Relaxed crystal structures

Ga2V4O9 (P-3c1), relaxed in HSE06:
{"group": "P-3c1", "cell": {"a": 5.022, "c": 13.671}, "sites": [["Ga", "4c", 0, 0, 0.3532], ["V", "4d", "1/3", "2/3", 0.0171], ["V", "4d", "1/3", "2/3", 0.3132], ["O", "6f", 0.3011, 0, 0.25], ["O", "12g", 0.9706, 0.3303, 0.5841]]}

V3O2(BO3) (P21212), relaxed in HSE06:
{"group": "P2_12_12", "cell": {"a": 9.474, "b": 12.435, "c": 2.993}, "sites": [["V", "2a", 0, 0, 0.0178], ["V", "2b", 0, 0.5, 0.4616], ["V", "4c", 0.0004, 0.7806, 0.4858], ["V", "4c", 0.2437, 0.6118, 0.9864], ["B", "4c", 0.2268, 0.3602, 0.9889], ["O", "4c", 0.1164, 0.6412, 0.4896], ["O", "4c", 0.1167, 0.0757, 0.5172], ["O", "4c", 0.1282, 0.8597, 0.9905], ["O", "4c", 0.1544, 0.2641, 0.9898], ["O", "4c", 0.1543, 0.4561, 0.9668]]}

Mg2CrV6O12 (Cc), relaxed in HSE06:
{"group": "Cc", "cell": {"a": 8.272, "b": 25.488, "c": 5.943, "beta": 134.04}, "sites": [["Mg", "4a", 0, 0.042, 0], ["Mg", "4a", 0.0013, 0.292, 0.5021], ["Cr", "4a", 0.0085, 0.375, 0.9973], ["V", "4a", 0.0008, 0.1671, 0.7512], ["V", "4a", 0.003, 0.1672, 0.2561], ["V", "4a", 0.2462, 0.083, 0.7438], ["V", "4a", 0.2494, 0.417, 0.7501], ["V", "4a", 0.2536, 0.2494, 0.2548], ["V", "4a", 0.4986, 0.0007, 0.7468], ["O", "4a", 0.0108, 0.0879, 0.2785], ["O", "4a", 0.0154, 0.2459, 0.7835], ["O", "4a", 0.0181, 0.4218, 0.2882], ["O", "4a", 0.2312, 0.1716, 0.227], ["O", "4a", 0.2333, 0.162, 0.7357], ["O", "4a", 0.2331, 0.4956, 0.7338], ["O", "4a", 0.2652, 0.0043, 0.7623], ["O", "4a", 0.2685, 0.3378, 0.7697], ["O", "4a", 0.2721, 0.327, 0.2815], ["O", "4a", 0.4749, 0.0772, 0.205], ["O", "4a", 0.4842, 0.4119, 0.2174], ["O", "4a", 0.4912, 0.2539, 0.7254]]}

Ti4V2O9 (P-3c1), relaxed in HSE06:
{"group": "P-3c1", "cell": {"a": 5.099, "c": 13.747}, "sites": [["V", "4c", 0, 0, 0.346], ["Ti", "4d", "1/3", "2/3", 0.014], ["Ti", "4d", "1/3", "2/3", 0.319], ["O", "6f", 0.3241, 0, 0.25], ["O", "12g", 0.9825, 0.3508, 0.5804]]}

V2O3 (R-3c), relaxed in HSE06:
{"group": "R-3c", "cell": {"a": 5.014, "c": 13.863}, "sites": [["V", "12c", 0, 0, 0.3499], ["O", "18e", 0.3054, 0, 0.25]]}

MgTiV4O9 (P-3), relaxed in HSE06:
{"group": "P-3", "cell": {"a": 5.036, "c": 13.758}, "sites": [["Ti", "2c", 0, 0, 0.3527], ["Mg", "2d", "1/3", "2/3", 0.3069], ["V", "2c", 0, 0, 0.1497], ["V", "2d", "1/3", "2/3", 0.0167], ["V", "2d", "1/3", "2/3", 0.5136], ["V", "2d", "1/3", "2/3", 0.8151], ["O", "6g", 0.3003, 0.0134, 0.2527], ["O", "6g", 0.9749, 0.3239, 0.5817], ["O", "6g", 0.6365, 0.6628, 0.9158]]}

Al2V4O9 (P-3c1), relaxed in HSE06:
{"group": "P-3c1", "cell": {"a": 4.947, "c": 13.505}, "sites": [["Al", "4c", 0, 0, 0.3495], ["V", "4d", "1/3", "2/3", 0.0169], ["V", "4d", "1/3", "2/3", 0.3136], ["O", "6f", 0.2915, 0, 0.25], ["O", "12g", 0.9722, 0.3203, 0.5858]]}

Sc2V4O9 (P-3c1), relaxed in HSE06:
{"group": "P-3c1", "cell": {"a": 5.139, "c": 13.905}, "sites": [["Sc", "4d", "1/3", "2/3", 0.0269], ["V", "4c", 0, 0, 0.3482], ["V", "4d", "1/3", "2/3", 0.3157], ["O", "6f", 0.305, 0, 0.25], ["O", "12g", 0.9594, 0.3209, 0.586]]}

AlVO3 (R-3), relaxed in HSE06:
{"group": "R-3", "cell": {"a": 4.882, "c": 13.476}, "sites": [["Al", "6c", 0, 0, 0.3504], ["V", "6c", 0, 0, 0.1485], ["O", "18f", 0.2988, -0.0132, 0.2538]]}

Al5Cr2V5O18 (P-3), relaxed in HSE06:
{"group": "P-3", "cell": {"a": 4.898, "c": 26.966}, "sites": [["Cr", "2d", "1/3", "2/3", 0.0072], ["Cr", "2d", "1/3", "2/3", 0.5072], ["Al", "2c", 0, 0, 0.0731], ["Al", "2d", "1/3", "2/3", 0.909], ["V", "2d", "1/3", "2/3", 0.1559], ["V", "2c", 0, 0, 0.1741], ["Al", "2d", "1/3", "2/3", 0.7588], ["V", "2d", "1/3", "2/3", 0.259], ["V", "2c", 0, 0, 0.3259], ["V", "2d", "1/3", "2/3", 0.6563], ["Al", "2d", "1/3", "2/3", 0.4092], ["Al", "2c", 0, 0, 0.4267], ["O", "6g", 0.357, 0.3234, 0.0424], ["O", "6g", 0.3107, 0.012, 0.1215], ["O", "6g", 0.0147, 0.6508, 0.2081], ["O", "6g", 0.9615, 0.3274, 0.2907], ["O", "6g", 0.6867, 0.9848, 0.3782], ["O", "6g", 0.6434, 0.6766, 0.4576]]}

Al5Cr2V5O18 (P-1), relaxed in r2SCANh:
{"group": "P-1", "cell": {"a": 4.891, "b": 5.297, "c": 21.691, "alpha": 96.52, "beta": 90.26, "gamma": 89.7}, "sites": [["V", "2i", 0.5052, 0.2, 0.0497], ["Cr", "2i", 0.0031, 0.6942, 0.0528], ["Al", "2i", 0.0059, 0.2994, 0.1186], ["Cr", "2i", 0.5036, 0.8068, 0.1191], ["Al", "2i", 0.0046, 0.7016, 0.2174], ["V", "2i", 0.5031, 0.2032, 0.2173], ["Al", "2i", 0.5045, 0.7986, 0.2837], ["V", "2i", 0.0053, 0.2995, 0.2852], ["Al", "2i", 0.5022, 0.2012, 0.3841], ["V", "2i", 0.0006, 0.7019, 0.3827], ["Al", "2i", 0.001, 0.299, 0.4499], ["V", "2i", 0.5018, 0.7982, 0.4513], ["O", "2i", 0.306, 0.4998, 0.0864], ["O", "2i", 0.8565, 0.6458, 0.1376], ["O", "2i", 0.8601, 0.3427, 0.0337], ["O", "2i", 0.1931, 0.0087, 0.0866], ["O", "2i", 0.651, 0.8384, 0.0342], ["O", "2i", 0.6737, 0.1556, 0.1352], ["O", "2i", 0.8087, 0.9884, 0.2505], ["O", "2i", 0.3606, 0.1512, 0.3041], ["O", "2i", 0.3412, 0.8421, 0.2024], ["O", "2i", 0.7041, 0.5165, 0.2518], ["O", "2i", 0.1513, 0.3521, 0.1976], ["O", "2i", 0.1686, 0.6589, 0.2989], ["O", "2i", 0.3038, 0.4861, 0.4162], ["O", "2i", 0.8563, 0.6502, 0.4703], ["O", "2i", 0.8377, 0.3417, 0.3691], ["O", "2i", 0.1987, 0.0136, 0.4175], ["O", "2i", 0.6462, 0.8505, 0.3637], ["O", "2i", 0.665, 0.1587, 0.4652]]}

GaAl4Cr2V5O18 (P-1), relaxed in r2SCANh:
{"group": "P-1", "cell": {"a": 4.912, "b": 5.308, "c": 21.769, "alpha": 96.39, "beta": 90.26, "gamma": 89.68}, "sites": [["Ga", "2i", 0.5021, 0.2134, 0.0495], ["V", "2i", 0.0007, 0.7053, 0.0509], ["Al", "2i", 0.0017, 0.3025, 0.1183], ["Cr", "2i", 0.5021, 0.8101, 0.1179], ["Al", "2i", 0.002, 0.7048, 0.2162], ["V", "2i", 0.5004, 0.2055, 0.216], ["Al", "2i", 0.5018, 0.7999, 0.2821], ["V", "2i", 0.0025, 0.3005, 0.2831], ["Al", "2i", 0.4982, 0.1993, 0.3821], ["V", "2i", -0.0031, 0.7026, 0.3802], ["Cr", "2i", -0.0024, 0.3061, 0.4484], ["V", "2i", 0.4985, 0.7999, 0.45], ["O", "2i", 0.3037, 0.5, 0.0853], ["O", "2i", 0.8533, 0.6496, 0.1371], ["O", "2i", 0.8532, 0.3434, 0.0354], ["O", "2i", 0.1938, 0.0151, 0.0862], ["O", "2i", 0.6444, 0.8448, 0.0322], ["O", "2i", 0.6713, 0.1555, 0.134], ["O", "2i", 0.8061, 0.9909, 0.249], ["O", "2i", 0.3568, 0.1517, 0.3022], ["O", "2i", 0.3391, 0.8445, 0.2009], ["O", "2i", 0.7014, 0.5184, 0.2504], ["O", "2i", 0.1488, 0.355, 0.1965], ["O", "2i", 0.166, 0.66, 0.297], ["O", "2i", 0.3063, 0.4886, 0.4134], ["O", "2i", 0.8503, 0.6586, 0.4676], ["O", "2i", 0.8295, 0.343, 0.366], ["O", "2i", 0.2006, 0.0063, 0.4143], ["O", "2i", 0.6448, 0.8537, 0.3617], ["O", "2i", 0.6488, 0.159, 0.4651]]}
